Relaxed structures: amorphous SiO2/HfO2 with an oxide layer of 75% Ho and 25% Mo

Each slab has the added oxide between SiO2 below and HfO2 above. Learned potentials melted, quenched and relaxed it. DFT then relaxed only its middle, for up to 12 steps.

A slab (Hf24Ho6Mo2O111Si24), relaxed in r2SCAN:
167
Lattice="10.5 0 0 0 10.5 0 0 0 30" pbc="T T F"
O 6.88 1.986 5.471
O 9.453 3.037 5.46
O 0.9 5.006 5.564
O 8.8 5.603 5.685
O 7.811 8.13 5.706
O 8.746 0.333 5.844
O 3.539 5.602 5.862
Si 8.409 1.913 6.047
O 6.226 5.941 5.964
O 4.389 0.881 6.123
Si 9.922 4.499 6.08
O 1.839 7.519 6.075
O 4.967 3.49 6.17
Si 2.026 5.938 6.328
Si 7.684 6.596 6.307
Si 5.539 1.998 6.394
O 10.185 8.838 6.393
O 2.057 10.131 6.375
Si 4.941 5.082 6.48
Si 8.664 9.329 6.454
Si 1.22 8.806 6.817
Si 3.386 0.126 7.165
O 8.416 2.32 7.618
O 10.035 4.465 7.709
O 5.978 1.661 7.939
O 1.813 5.718 7.929
O 7.998 6.759 7.922
O 3.985 9.291 7.85
O 8.048 9.364 7.974
O 4.933 5.23 8.084
O 3.024 1.074 8.408
O 1.264 8.725 8.439
O 1.68 3.224 8.506
Si 0.859 4.606 8.623
O 5.887 7.891 8.633
Si 7.259 2.281 8.733
Si 7.469 8.053 8.774
Si 4.512 8.521 9.152
Si 2.818 2.38 9.302
O 6.722 3.706 9.358
Si 5.241 4.416 9.431
O 4.142 3.246 9.534
O 10.28 0.242 9.664
O 3.54 7.369 9.697
Si 0.736 9.413 9.79
O 7.769 1.292 9.879
O 0.546 4.839 10.174
O 7.871 8.001 10.345
O 4.956 9.531 10.37
O 2.075 9.763 10.605
Si 9.125 0.905 10.661
O 5.018 5.456 10.659
O 10.413 8.351 10.72
O 2.515 1.835 10.81
Si 3.85 6.538 11.075
Si 8.954 8.606 11.372
Si 2.449 0.454 11.626
O 9.591 2.121 11.555
O 2.464 5.891 11.572
Si 1.085 5.044 11.698
O 8.725 10.168 11.665
Si 4.872 9.255 11.978
O 4.327 7.708 12.121
O 10.383 5.96 12.327
O 3.691 10.315 12.492
O 1.222 3.8 12.682
O 1.319 0.58 12.77
O 8.92 8.003 12.921
O 6.165 9.471 12.874
O 4.524 5.377 13.187
Ho 10.497 2.246 13.395
Si 9.93 6.827 13.569
O 0.687 7.495 14.338
Ho 1.539 9.606 14.35
O 6.716 4.4 14.63
O 8.873 6.087 14.552
Ho 7.356 8.937 14.551
Mo 5.29 5.624 14.657
O 6.125 7.191 14.775
O 10.329 0.25 14.943
O 9.271 3.501 14.889
Si 8.223 4.718 15.183
O 3.444 8.418 15.26
O 3.094 0.565 15.395
O 3.996 5.553 15.839
O 5.791 9.975 15.869
Ho 2.061 6.767 16.167
Mo 4.06 9.835 16.162
O 8.515 9.123 16.466
O 1.2 8.888 16.715
O 8.11 4.883 16.775
Hf 10.191 10.276 16.882
Ho 10.127 3.603 17
O 1.214 5.042 16.96
O 0.666 1.692 17.105
O 3.634 9.829 17.907
O 3.066 6.909 18.211
O 8.844 0.344 18.456
O 6.002 6.798 18.546
Ho 7.456 8.665 18.458
O 8.602 3.27 18.648
O 8.575 6.784 18.625
O 6.05 3.343 18.726
O 3.125 3.445 18.673
O 6.174 0.042 18.753
Hf 7.347 5.194 18.839
O 0.71 6.973 18.83
O 0.905 10.359 18.809
Hf 1.82 1.84 18.879
O 0.658 3.53 18.934
Hf 1.957 8.572 18.942
Hf 1.974 5.207 18.996
Hf 7.314 1.694 19.169
O 3.512 1.359 19.966
Hf 4.619 3.421 20.125
Hf 4.779 6.923 20.134
Hf 9.794 6.947 20.244
O 3.523 8.658 20.211
O 8.791 8.783 20.204
Hf 4.811 10.315 20.226
O 3.539 5.275 20.317
Hf 9.916 10.436 20.281
Hf 9.771 3.442 20.377
O 8.667 5.134 20.456
O 6.027 5.161 20.61
O 8.674 1.643 20.67
O 0.771 1.697 20.651
O 5.961 1.689 20.735
O 0.743 5.21 20.718
O 6.019 8.604 20.672
O 0.788 8.69 20.712
O 4.864 3.419 22.363
O 10.114 3.414 22.355
O 4.864 6.919 22.362
O 10.112 6.917 22.355
O 4.866 10.421 22.362
O 10.115 10.419 22.359
O 2.145 3.42 22.55
O 7.393 3.421 22.556
O 2.144 6.918 22.555
O 7.394 6.922 22.562
O 2.145 10.418 22.553
O 7.395 10.423 22.557
Hf 1.03 1.668 22.836
Hf 6.279 1.672 22.846
Hf 1.032 5.167 22.837
Hf 6.282 5.171 22.847
Hf 1.032 8.668 22.838
Hf 6.282 8.672 22.845
Hf 3.615 3.418 23.945
Hf 8.87 3.418 23.943
Hf 3.618 6.918 23.947
Hf 8.872 6.919 23.946
Hf 3.617 10.418 23.945
Hf 8.869 10.421 23.945
O 4.915 1.669 24.322
O 10.167 1.669 24.315
O 4.916 5.17 24.321
O 10.167 5.167 24.311
O 4.916 8.668 24.318
O 10.168 8.664 24.314
O 2.473 1.671 24.361
O 7.724 1.672 24.37
O 2.473 5.168 24.367
O 7.726 5.17 24.372
O 2.473 8.669 24.368
O 7.726 8.675 24.372

A slab (Hf24Ho6Mo2O111Si24), relaxed in r2SCAN:
167
Lattice="10.5 0 0 0 10.5 0 0 0 30" pbc="T T F"
O 8.882 0.385 5.202
O 0.942 1.291 5.295
O 3.593 0.827 5.429
O 0.524 9.231 5.425
O 6.196 0.616 5.514
O 0.556 6.672 5.656
Si 10.387 0.167 5.782
O 2.601 3.229 5.937
Si 7.65 1.052 6.048
Si 2.325 1.642 6.038
O 7.774 2.646 5.995
O 9.667 4.363 6.153
O 2.803 8.039 6.161
O 5.389 7.23 6.344
Si 1.197 8.036 6.277
Si 4.857 0.524 6.413
O 7.023 5.058 6.418
O 4.294 5.002 6.749
Si 0.125 5.529 6.723
Si 8.195 3.984 6.774
Si 5.708 5.776 7.006
Si 4.173 8.086 7.022
O 4.696 9.592 7.114
Si 2.924 4.26 7.152
O 10.269 0.291 7.392
O 1.544 5.079 7.383
O 7.701 0.554 7.6
O 2.305 1.253 7.641
O 4.858 1.587 7.671
O 9.619 6.216 7.817
O 0.794 8.129 7.875
O 8.791 8.791 8.297
Si 8.999 10.402 8.302
O 8.339 3.732 8.371
Si 3.509 1.893 8.548
O 3.883 7.493 8.515
O 3.242 3.494 8.557
O 5.988 5.991 8.593
Si 9.894 7.629 8.553
Si 4.929 6.748 9.565
O 9.219 0.419 9.819
O 0.033 3.392 9.771
Si 9.013 3.892 9.85
O 3.435 1.325 10.026
O 10.132 7.618 10.13
O 8.917 5.431 10.371
O 4.259 5.488 10.423
O 5.618 7.895 10.445
O 5.706 0.127 10.49
Ho 1.814 4.158 10.481
O 5.328 2.91 10.645
Si 4.791 1.377 10.976
O 8.174 3.156 11.036
Si 9.967 6.38 11.157
Si 6.192 9.225 11.188
O 7.798 9.24 11.172
Si 8.972 10.357 11.338
Si 4.675 4.212 11.436
O 0.911 5.733 11.387
O 3.259 3.648 12.017
O 10.284 9.742 12.01
O 8.502 1.055 12.361
O 4.429 1.215 12.503
Si 8.504 2.66 12.532
O 5.696 4.685 12.566
O 9.341 6.811 12.586
O 5.685 9.16 12.716
O 1.497 1.328 13.013
O 9.975 3.244 13.043
O 3.659 6.481 13.085
O 2.58 9.104 13.418
Hf 0.807 10.1 13.63
O 7.419 3.144 13.682
Hf 3.154 2.053 13.759
Si 5.995 4.017 14.027
Si 9.891 6.852 14.098
O 8.107 9.452 14.057
Mo 3.47 7.743 14.196
Si 0.328 3.733 14.362
Mo 6.403 9.623 14.439
O 0.005 5.346 14.463
O 0.221 8.168 14.469
O 6.016 0.755 14.6
O 4.64 3.334 14.631
O 1.897 3.56 14.674
O 5.029 8.271 14.965
O 6.476 5.048 15.129
O 8.707 6.88 15.21
O 10.351 0.189 15.341
O 2.909 0.814 15.343
O 9.974 3.111 15.637
O 2.601 7.119 15.599
Ho 8.443 4.801 15.69
Ho 9.068 8.916 16.058
O 6.908 9.326 16.254
Ho 3.371 4.212 16.584
Hf 10.186 1.485 16.912
O 4.641 5.801 17.037
Hf 3.061 0.519 17.25
O 4.408 9.596 17.442
O 4.071 2.292 17.608
O 8.088 5.048 17.674
Ho 3.329 7.523 17.741
O 9.2 10.37 17.729
O 1.44 1.88 17.771
O 2.094 5.536 17.914
O 1.802 9.469 17.905
O 7.762 7.696 17.964
Hf 6.301 5.924 18.169
Hf 6.259 9.226 18.169
O 9.112 2.301 18.378
O 6.54 0.718 18.453
O 5.902 4.079 18.821
O 5.256 7.574 18.846
Hf 5.464 2.265 19.074
Hf 8.656 0.612 19.597
Ho 8.733 4.139 19.574
O 10.084 6.168 19.578
O 2.993 0.61 19.811
Hf 1.501 5.555 19.778
Hf 8.681 7.551 19.762
Hf 1.623 2.3 19.859
O 2.46 7.572 19.905
O 10.035 8.972 19.853
Hf 1.409 9.508 19.86
O 0.378 3.818 20.039
O 2.977 3.934 19.951
O 7.325 9.341 20.041
O 0.254 0.833 20.123
O 7.259 5.963 20.102
O 7.36 2.265 20.213
O 4.857 2.268 21.08
O 4.771 5.832 21.293
O 4.79 9.299 21.259
O 8.297 0.497 21.732
Hf 3.832 0.512 21.84
O 2.401 2.248 21.848
Hf 3.839 4.105 21.826
O 8.237 4.122 21.767
O 2.325 5.757 21.807
Hf 3.811 7.556 21.777
O 8.245 7.596 21.775
O 2.327 9.386 21.809
Hf 6.753 2.312 22.112
Hf 6.752 5.816 22.111
Hf 6.753 9.313 22.115
O 5.863 0.563 22.737
O 5.864 4.063 22.73
O 5.862 7.563 22.738
O 10.338 2.303 22.768
O 10.337 5.809 22.771
O 10.337 9.307 22.78
Hf 9.275 0.561 23.484
Hf 9.276 4.061 23.472
Hf 9.275 7.561 23.48
O 2.915 0.559 23.658
Hf 1.589 2.308 23.705
O 2.917 4.063 23.656
Hf 1.59 5.81 23.707
O 2.919 7.561 23.668
Hf 1.59 9.307 23.71
O 8.061 2.311 23.831
O 8.059 5.805 23.827
O 8.058 9.307 23.837
O 0.55 4.056 24.544
O 0.549 0.561 24.553
O 0.548 7.555 24.552

A slab (Hf24Ho6Mo2O111Si24), relaxed in r2SCAN:
167
Lattice="10.5 0 0 0 10.5 0 0 0 30" pbc="T T F"
O 8.595 2.858 5.444
O 0.786 3.398 5.621
O 10.207 0.818 5.709
O 5.875 2.416 5.766
O 2.65 5.409 5.783
O 3.262 2.797 5.919
Si 10.053 2.413 6.047
O 3.583 8.041 5.993
O 1.741 9.798 5.985
O 4.184 0.282 6.205
Si 7.246 3.088 6.346
Si 2.167 3.931 6.324
Si 4.482 1.883 6.45
O 9.866 8.601 6.403
Si 0.245 10.005 6.519
O 7.181 4.684 6.628
O 5.073 6.066 6.557
Si 3.532 6.531 6.597
O 7.477 7.368 6.594
Si 3.209 9.513 6.58
Si 6.567 6.095 7.131
Si 8.673 8.107 7.427
O 10.048 2.59 7.657
O 7.49 2.323 7.755
O 4.572 2.184 8.039
O 2.063 4.099 7.958
O 2.935 6.519 8.117
O 0.291 10.341 8.109
O 3.147 9.309 8.183
O 8.343 9.506 8.222
Si 8.811 2.454 8.677
O 8.938 7.068 8.696
O 6.499 6.269 8.752
Si 2.335 5.307 9.029
Si 9.527 10.202 9.119
Si 4.083 2.92 9.447
O 8.934 1.139 9.555
O 3.698 4.538 9.624
O 8.723 3.727 9.653
Si 7.696 6.79 9.732
O 2.683 2.142 9.798
Si 3.442 9.153 9.755
O 5.032 9.47 9.943
O 1.243 5.696 10.114
O 5.275 2.644 10.474
O 7.319 8.176 10.478
O 2.443 10.128 10.511
O 9.886 9.613 10.584
O 3.288 7.758 10.661
Si 2.289 1.171 11.02
O 8.013 5.782 10.986
Si 8.716 4.305 11.143
Si 6.116 9.078 11.078
O 0.709 1.305 11.373
Si 1.058 5.255 11.685
O 10.18 4.442 11.759
Si 10.207 0.125 11.859
O 2.255 4.18 12.035
O 6.474 10.287 12.003
O 5.457 7.95 12.148
Si 3.855 7.513 12.161
O 3.253 1.38 12.259
Ho 5.325 1.618 12.258
O 7.98 3.376 12.252
O 8.881 0.896 12.418
O 4.065 5.973 12.555
O 1.027 6.493 12.682
Si 3.499 4.534 12.985
O 0.306 9.734 13.034
Si 8.411 2.154 13.286
O 4.758 3.594 13.357
O 3.107 8.33 13.362
Ho 6.967 7.35 13.905
O 6.895 2.004 13.992
Ho 0.798 8.076 14.059
O 4.049 0.416 14.432
O 2.748 4.748 14.441
O 9.356 2.377 14.56
O 6.835 5.432 14.613
O 8.922 8.133 14.776
O 5.309 8.23 14.905
Hf 6.171 3.671 14.958
Mo 3.854 9.274 15.065
O 2.125 9.047 15.622
O 4.552 3.432 16.119
Mo 2.957 4.971 16.217
Si 8.561 8.829 16.213
O 7.495 10.091 16.166
Ho 8.785 1.389 16.338
Ho 3.538 1.554 16.344
O 4.305 6.006 16.366
O 2.002 3.131 16.543
O 1.57 6.109 16.492
O 7.218 2.962 16.661
O 4.292 9.917 16.728
O 9.887 9.71 16.784
O 7.654 7.664 16.988
Ho 6.143 9.915 18.022
O 2.21 0.971 18.105
O 10.184 1.696 18.094
O 4.911 1.445 18.2
O 2.808 4.753 18.264
O 5.01 8.022 18.325
O 2.344 8.212 18.291
Hf 1.014 9.695 18.278
Hf 1.361 2.962 18.435
O 0.146 4.664 18.384
O 10.399 7.863 18.37
Hf 6.41 2.841 18.511
O 5.725 4.796 18.468
Hf 6.497 6.752 18.47
O 7.584 1.01 18.636
Hf 1.377 6.41 18.598
O 7.396 8.622 19.364
O 8.143 6.178 19.524
O 8.035 3.211 19.707
Hf 9.162 1.392 19.787
Hf 3.679 1.067 19.869
O 2.752 2.903 19.92
Hf 4.123 4.745 19.861
Hf 9.384 4.675 19.919
Hf 9.138 8.014 19.885
Hf 3.759 8.256 19.869
O 10.159 9.986 19.973
O 2.783 6.423 20.096
O 2.471 9.926 20.071
O 5.08 10.007 20.233
O 5.274 2.962 20.333
O 5.332 6.474 20.349
O 0.041 2.897 20.354
O 0.075 6.387 20.393
O 4.096 1.193 21.983
O 9.346 1.199 21.977
O 4.092 4.696 21.98
O 9.341 4.698 21.978
O 4.095 8.197 21.983
O 9.344 8.19 21.98
O 1.372 1.192 22.179
O 6.624 1.193 22.169
O 1.37 4.693 22.183
O 6.62 4.693 22.171
O 1.372 8.187 22.181
O 6.621 8.194 22.171
Hf 0.257 2.942 22.464
Hf 5.506 2.942 22.461
Hf 0.255 6.44 22.47
Hf 5.505 6.443 22.46
Hf 0.259 9.94 22.464
Hf 5.505 9.943 22.465
Hf 2.843 1.19 23.568
Hf 8.093 1.193 23.56
Hf 2.844 4.69 23.569
Hf 8.09 4.692 23.562
Hf 2.843 8.189 23.57
Hf 8.091 8.191 23.562
O 4.136 2.942 23.934
O 9.384 2.945 23.933
O 4.139 6.443 23.937
O 9.385 6.442 23.942
O 4.137 9.945 23.94
O 9.385 9.945 23.93
O 1.694 2.941 23.995
O 6.943 2.943 23.988
O 1.696 6.44 24.001
O 6.943 6.443 23.986
O 1.694 9.939 23.993
O 6.944 9.943 23.988

A slab (Hf24Ho6Mo2O111Si24), relaxed in r2SCAN:
167
Lattice="10.5 0 0 0 10.5 0 0 0 30" pbc="T T F"
O 8.186 3.61 5.449
O 2.804 2.815 5.468
O 5.684 2.677 5.616
O 4.209 0.537 5.679
O 9.304 6.249 5.706
O 7.726 0.898 5.833
O 0.268 4.088 5.789
O 0.856 7.983 5.891
Si 4.201 2.12 6.041
Si 7.235 2.443 6.124
Si 9.264 4.665 6.123
O 8.827 8.846 6.132
O 6.186 9.282 6.112
O 3.549 8.567 6.199
Si 1.425 3.113 6.36
Si 9.853 7.605 6.442
Si 4.667 9.713 6.5
Si 7.643 9.903 6.525
O 0.707 1.694 6.754
Si 2.077 8.446 6.874
O 1.689 9.894 7.479
O 4.124 2.274 7.647
O 7.365 2.613 7.746
O 1.978 3.761 7.745
O 8.797 4.752 7.677
Si 0.971 0.713 8.037
O 2.145 7.383 8.107
O 10.065 7.369 8.069
O 4.688 10.034 8.088
O 7.71 10.076 8.136
Si 2.926 2.761 8.614
Si 7.881 3.848 8.664
O 10.11 0.345 8.799
O 1.993 1.491 9.044
Si 0.854 7.152 9.072
Si 8.577 0.666 9.228
O 6.902 4.746 9.501
O 8.487 2.404 9.641
O 0.734 5.664 9.717
Si 4.577 9.88 9.666
O 3.665 3.292 9.937
O 3.61 8.636 10.17
O 5.909 9.159 10.318
O 4.168 0.741 10.363
O 0.843 8.153 10.351
O 5.189 6.452 10.532
O 8.493 0.194 10.784
Si 6.66 5.782 10.761
Si 4.918 7.99 10.934
Si 4.357 2.217 10.984
O 7.732 6.933 11.008
Si 0.293 5.064 11.162
O 5.883 2.443 11.265
O 9.415 4.304 11.286
O 1.552 4.194 11.695
Ho 7.781 2.966 11.939
Si 0.553 7.95 11.931
O 6.78 4.899 12.121
O 0.116 6.366 12.197
Si 8.883 10.104 12.244
O 3.367 2.284 12.296
O 9.632 8.674 12.261
O 4.759 8.186 12.52
Si 2.327 3.373 12.833
O 9.884 0.736 12.992
Ho 8.204 6.417 13.034
O 1.608 8.41 13.012
O 7.544 9.831 13.037
O 1.14 2.654 13.727
O 3.184 4.423 13.737
O 7.159 1.953 13.954
Si 5.138 7.812 14.019
O 8.478 4.197 14.059
Si 0.328 1.3 14.225
O 6.511 7.054 14.183
O 3.785 7.027 14.594
Si 3.044 5.575 14.846
O 1.347 0.196 14.908
O 1.491 6.058 14.889
Ho 6.988 10.39 14.902
O 5.134 9.161 14.987
Ho 1.681 8.276 15.096
O 9.287 6.774 15.186
Mo 7.436 3.183 15.305
Ho 10.242 4.792 15.281
O 9.899 1.928 15.419
O 5.954 3.933 15.47
O 8.963 9.783 15.725
O 3.482 5.141 16.304
O 7.39 1.58 16.484
O 2.369 2.568 16.489
O 3.226 9.214 16.554
Hf 2.394 0.668 16.725
O 8.497 4.083 16.672
Hf 8.919 7.962 16.724
O 6.797 8.605 16.758
Hf 9.206 0.828 17.074
Mo 5.011 8.618 17.122
O 0.434 7.907 17.179
O 0.5 4.755 17.321
O 0.685 0.402 17.618
Hf 2.483 4.182 17.675
O 4.782 7.064 17.857
O 8.745 6.573 18.265
O 8.886 9.697 18.325
Hf 9.45 4.259 18.468
O 4.996 9.679 18.505
O 3.068 0.888 18.645
O 9.643 2.281 18.561
O 4.102 3.713 18.693
O 2.352 5.989 19.005
Hf 0.793 7.24 19.057
Hf 0.882 1.262 19.474
O 1.639 3.113 19.487
O 1.972 8.757 19.596
O 7.772 4.379 19.895
Ho 4.253 6.121 19.891
O 10.239 5.437 19.993
O 7.467 1.065 20.073
Hf 3.511 2.541 20.209
Hf 3.511 9.811 20.189
Hf 8.424 9.804 20.248
Hf 8.409 6.513 20.272
O 7.315 8.119 20.34
Hf 6.826 2.764 20.618
O 9.924 7.971 20.584
O 4.976 1.226 20.727
O 4.527 8.077 20.735
O 10.029 0.631 20.753
O 5.088 4.163 20.822
O 2.279 0.901 20.896
O 3.506 2.71 22.363
O 8.757 2.718 22.366
O 3.511 6.216 22.362
O 8.759 6.215 22.368
O 3.509 9.721 22.367
O 8.76 9.715 22.367
O 0.784 2.716 22.563
O 6.035 2.713 22.56
O 0.787 6.214 22.556
O 6.037 6.216 22.564
O 0.786 9.715 22.564
O 6.039 9.716 22.558
Hf 4.924 4.464 22.846
Hf 4.925 7.966 22.848
Hf 4.92 0.964 22.851
Hf 10.172 0.964 22.851
Hf 10.171 4.465 22.851
Hf 10.173 7.964 22.851
Hf 2.258 2.713 23.95
Hf 2.259 6.213 23.946
Hf 7.505 2.714 23.951
Hf 7.509 6.214 23.954
Hf 2.258 9.714 23.952
Hf 7.508 9.714 23.95
O 3.551 0.966 24.326
O 8.8 0.967 24.322
O 3.553 4.464 24.316
O 8.802 4.466 24.326
O 3.553 7.966 24.318
O 8.803 7.964 24.324
O 1.11 0.965 24.378
O 6.359 0.964 24.377
O 1.112 4.467 24.376
O 6.36 4.464 24.375
O 1.112 7.962 24.377
O 6.361 7.968 24.378

A slab (Hf24Ho6Mo2O111Si24), relaxed in r2SCAN:
167
Lattice="10.5 0 0 0 10.5 0 0 0 30" pbc="T T F"
O 7.322 1.73 5.44
O 6.641 9.567 5.52
O 9.236 10.458 5.549
O 7.495 7.1 5.706
O 0.609 8.67 5.665
O 7.77 4.581 5.758
O 1.306 0.767 5.909
Si 7.697 0.242 5.992
O 10.034 6.24 5.971
O 4.83 7.526 6.108
O 2.22 6.694 6.165
Si 0.179 10.134 6.203
Si 7.357 3.101 6.346
Si 8.454 5.959 6.348
Si 6.352 8.117 6.252
O 3.028 2.708 6.379
O 4.219 4.967 6.468
Si 0.727 7.261 6.466
Si 3.73 6.478 6.732
O 5.844 3.1 6.964
Si 1.938 1.7 7.081
Si 4.263 3.494 7.135
O 8.655 2.882 7.275
O 7.672 0.173 7.626
O 6.643 8.289 7.835
O 0.143 10.117 7.833
O 0.671 2.4 7.881
O 8.443 6.073 7.981
O 0.541 7.594 8.066
O 2.887 0.908 8.167
O 3.634 6.554 8.33
Si 9.725 2.888 8.463
Si 7.491 9.409 8.635
O 3.903 3.24 8.727
Si 0.024 8.908 8.914
O 10.012 4.357 9.097
O 8.888 8.806 9.149
Si 3.366 1.841 9.42
Si 8.83 5.403 9.413
O 9.296 1.949 9.731
O 6.642 10.097 9.819
Si 3.593 6.595 9.89
O 7.594 4.497 10.038
O 4.343 0.855 10.247
O 0.763 9.175 10.3
O 2.397 5.576 10.38
O 4.981 5.873 10.373
O 2.211 2.266 10.476
O 9.445 6.385 10.531
O 3.426 7.992 10.633
Si 5.851 0.61 10.769
O 6.37 2.174 10.857
Si 9.328 1.774 11.321
Si 7.049 3.6 11.28
O 8.906 0.251 11.642
Ho 2.13 8.98 11.942
Si 1.79 2.473 12.024
Si 2.209 5.507 11.973
Si 5.178 5.899 11.968
O 0.186 2.102 12.138
O 8.368 2.931 12.073
Si 9.86 6.629 12.088
O 6.165 4.592 12.241
O 5.863 10.283 12.169
O 1.081 6.726 12.298
O 1.683 4.057 12.418
O 5.719 7.378 12.351
O 9.265 8.115 12.381
O 3.679 5.748 12.674
Si 9.44 9.666 12.732
Si 5.445 8.877 12.946
O 2.67 1.61 13.024
O 9.337 5.486 13.04
O 0.471 9.928 13.216
O 3.935 9.235 13.395
Ho 9.513 3.654 14.125
O 8.728 10.087 14.137
O 6.537 8.786 14.152
Ho 3.792 0.853 14.684
O 5.029 2.844 14.686
O 0.648 4.593 15.078
O 0.223 1.917 15.321
O 7.662 3.77 15.341
Hf 0.091 10.377 15.301
O 2.126 10.149 15.404
O 6.024 0.541 15.518
Mo 7.223 9.786 15.556
O 0.381 8.226 15.746
Mo 5.971 3.603 15.958
Hf 1.553 3.212 16.397
O 5.162 5.086 16.427
Hf 0.566 6.173 16.411
O 3.2 2.063 16.541
O 8.788 10.268 16.476
O 6.767 8.653 16.79
O 2.3 5.134 16.944
Hf 2.105 8.959 17.055
O 9.733 5.285 17.365
O 5.956 2.727 17.52
O 3.561 7.615 17.504
O 3.588 10.117 17.786
O 0.686 10.201 17.803
O 0.912 7.514 18.044
O 0.766 3.081 18.129
Hf 3.905 5.732 18.274
Ho 9.211 8.857 18.297
O 5.891 0.29 18.42
Hf 4.134 1.492 18.416
O 5.722 6.834 18.469
Hf 5.141 8.82 18.499
O 4.012 3.653 18.863
Ho 9.301 3.734 19.055
O 9.057 0.181 19.359
O 7.5 4.897 19.361
O 7.201 8.824 19.438
O 9.047 7.039 19.46
O 2.469 1.383 19.551
O 2.411 5.809 19.617
O 7.665 2.357 19.738
Hf 0.656 0.382 19.777
Hf 6.017 3.61 19.856
Hf 0.629 6.873 19.905
Hf 7.133 0.433 19.975
Ho 1.934 3.57 19.993
Hf 7.053 6.78 19.953
O 5.187 1.772 20.347
O 0.248 8.893 20.318
O 10.48 2.114 20.426
O 10.477 5.03 20.384
O 5.213 5.394 20.427
O 4.761 8.831 20.365
O 1.139 0.096 22.022
O 6.388 0.096 22.012
O 1.137 3.594 22.019
O 6.386 3.599 22.012
O 1.139 7.1 22.018
O 6.387 7.096 22.01
O 3.86 0.1 22.205
O 9.113 0.097 22.212
O 3.857 3.597 22.204
O 9.111 3.598 22.212
O 3.861 7.098 22.212
O 9.11 7.1 22.206
Hf 4.976 1.849 22.491
Hf 10.228 1.848 22.504
Hf 4.974 5.347 22.494
Hf 10.224 5.351 22.497
Hf 4.977 8.849 22.491
Hf 10.229 8.848 22.503
Hf 2.395 0.097 23.603
Hf 7.64 0.096 23.598
Hf 2.39 3.596 23.602
Hf 7.637 3.597 23.598
Hf 2.39 7.097 23.602
Hf 7.637 7.097 23.597
O 1.096 1.849 23.98
O 3.54 1.848 24.021
O 8.785 1.847 24.025
O 6.344 1.85 23.965
O 3.535 5.343 24.022
O 6.34 5.348 23.969
O 1.093 5.352 23.97
O 8.783 5.35 24.021
O 1.098 8.847 23.977
O 6.345 8.848 23.966
O 8.786 8.845 24.025
O 3.541 8.851 24.021
